Relaxed surfaces of AlMgPt6 (Fm-3m)

Miller indices refer to the conventional cell with roughly a = 7.8 Å. A slab's termination, or an adsorbate's site, needn't be the most stable one. Unless it was free, the lattice is the bulk crystal's, which may come from another functional.

A (111) slab (3 Al, 3 Mg and 18 Pt atoms), relaxed in r2SCAN with the first 8 atoms held:
24
Lattice="5.5256 0 0 -2.7628 4.7853 0 0 0 25.599" pbc="T T F"
Pt 1.381 0.798 11.672
Pt 4.144 0.798 11.672
Al 0 3.19 11.672
Pt 2.763 3.19 11.672
Mg 0 0 13.927
Pt 2.763 0 13.927
Pt -1.381 2.393 13.927
Pt 1.381 2.393 13.927
Pt 2.763 0.009 7.171
Pt 1.389 2.388 7.171
Pt 4.136 2.388 7.171
Al 0 0 7.288
Pt 0 1.598 9.435
Mg 2.763 1.595 9.384
Pt -1.379 3.986 9.435
Pt 1.379 3.986 9.435
Pt 0 1.606 16.163
Al 2.763 1.595 16.182
Pt -1.372 3.982 16.163
Pt 1.372 3.982 16.163
Pt 1.405 0.811 18.372
Pt 4.121 0.811 18.372
Pt 2.763 3.163 18.372
Mg 0 3.19 18.642

A (110) slab (4 Al, 4 Mg and 24 Pt atoms), relaxed in r2SCAN:
32
Lattice="5.5256 0 0 0 7.8143 0 0 0 25.3711" pbc="T T F"
Pt 1.34 1.865 7.382
Pt 4.186 1.865 7.382
Mg 0 4.029 8.365
Pt 2.763 7.724 8.543
Pt 2.763 3.934 8.59
Al 0 0.023 8.716
Pt 1.368 5.858 9.836
Pt 4.157 5.858 9.836
Pt 1.383 1.992 9.999
Pt 4.143 1.992 9.999
Pt 0 3.923 11.297
Al 2.763 3.963 11.294
Pt 0 7.806 11.323
Mg 2.763 7.793 11.275
Pt 1.391 1.945 12.697
Pt 4.135 1.945 12.697
Pt 1.372 5.852 12.674
Pt 4.153 5.852 12.674
Pt 2.763 3.899 14.049
Pt 2.763 0.015 14.074
Al 0 0.056 14.078
Mg 0 3.886 14.096
Pt 1.38 5.899 15.372
Pt 4.146 5.899 15.372
Pt 1.394 1.951 15.535
Pt 4.131 1.951 15.535
Al 2.763 3.93 16.655
Pt 0 0.027 16.781
Pt 0 3.817 16.828
Mg 2.763 0.121 17.006
Pt 1.423 5.773 17.989
Pt 4.103 5.773 17.989

A (331) slab (6 Al, 6 Mg and 36 Pt atoms), relaxed in r2SCAN with the first 24 atoms held:
48
Lattice="5.5256 0 0 2.7628 12.0427 0 0 0 25.9727" pbc="T T F"
Al 2.763 5.704 10.745
Pt 5.526 5.704 10.745
Pt 4.144 11.726 10.745
Pt 6.907 11.726 10.745
Mg 2.763 1.901 11.642
Pt 5.526 1.901 11.642
Pt 4.144 7.923 11.642
Pt 6.907 7.923 11.642
Pt 1.381 4.12 12.538
Pt 4.144 4.12 12.538
Pt 2.763 10.141 12.538
Al 5.526 10.141 12.538
Pt 1.381 0.317 13.435
Pt 4.144 0.317 13.435
Pt 2.763 6.338 13.435
Mg 5.526 6.338 13.435
Pt 2.763 2.535 14.331
Al 5.526 2.535 14.331
Pt 4.144 8.557 14.331
Pt 6.907 8.557 14.331
Pt 1.381 4.754 15.227
Pt 4.144 4.754 15.227
Mg 2.763 10.775 15.227
Pt 5.526 10.775 15.227
Pt 1.342 2.832 7.404
Pt 4.181 2.832 7.403
Mg 5.524 5.184 7.884
Pt 2.762 5.145 8.132
Pt 2.762 1.184 9.011
Pt 4.122 7.289 9.008
Pt 6.927 7.289 9.008
Al 5.525 1.31 9.117
Mg 2.763 9.604 9.658
Pt 1.384 3.533 9.913
Pt 4.141 3.533 9.913
Pt 5.526 9.539 9.913
Pt 1.385 0.964 16.049
Pt 4.14 0.965 16.049
Al 2.763 6.982 16.008
Pt 5.525 6.916 16.119
Pt 5.526 3.178 16.931
Pt 4.13 9.126 16.988
Pt 6.921 9.126 16.988
Mg 2.763 3.318 17.142
Al 5.524 11.309 17.756
Pt 2.762 11.257 17.882
Pt 1.418 1.394 18.608
Pt 4.107 1.393 18.608

A (211) slab (7 Al, 7 Mg and 42 Pt atoms), relaxed in r2SCAN with the first 24 atoms held:
56
Lattice="5.5256 0 0 0 13.5348 0 0 0 24.6881" pbc="T T F"
Pt 1.381 0 10.35
Pt 4.144 0 10.35
Pt 1.381 6.767 10.35
Pt 4.144 6.767 10.35
Pt 0 4.512 11.148
Al 2.763 4.512 11.148
Pt 0 11.279 11.148
Mg 2.763 11.279 11.148
Pt 1.381 2.256 11.945
Pt 4.144 2.256 11.945
Pt 1.381 9.023 11.945
Pt 4.144 9.023 11.945
Al 0 0 12.743
Pt 2.763 0 12.743
Mg 0 6.767 12.743
Pt 2.763 6.767 12.743
Pt 1.381 4.512 13.54
Pt 4.144 4.512 13.54
Pt 1.381 11.279 13.54
Pt 4.144 11.279 13.54
Pt 0 2.256 14.338
Mg 2.763 2.256 14.338
Pt 0 9.023 14.338
Al 2.763 9.023 14.338
Pt 1.407 2.117 7.325
Pt 4.118 2.117 7.325
Pt 1.349 8.94 7.392
Pt 4.176 8.94 7.392
Mg 2.763 6.662 7.761
Pt 0 13.496 7.945
Pt 0 6.725 7.978
Al 2.763 13.527 8.09
Pt 1.399 4.529 8.721
Pt 4.127 4.529 8.721
Pt 1.407 11.335 8.688
Pt 4.119 11.335 8.688
Mg 0 2.266 9.566
Pt 2.763 2.331 9.627
Al 0 9.07 9.622
Pt 2.763 9.062 9.615
Pt 1.4 6.738 15.096
Pt 4.125 6.738 15.096
Pt 1.371 13.491 15.094
Pt 4.155 13.491 15.094
Al 0 4.492 15.98
Pt 2.763 4.522 16.009
Pt 2.763 11.263 16.048
Mg 0 11.276 16.175
Pt 1.402 2.328 16.696
Pt 4.123 2.328 16.696
Pt 1.421 8.994 16.668
Pt 4.105 8.994 16.668
Al 2.763 0.112 17.239
Pt 0 0.122 17.419
Pt 0 6.682 17.368
Mg 2.763 6.733 17.554
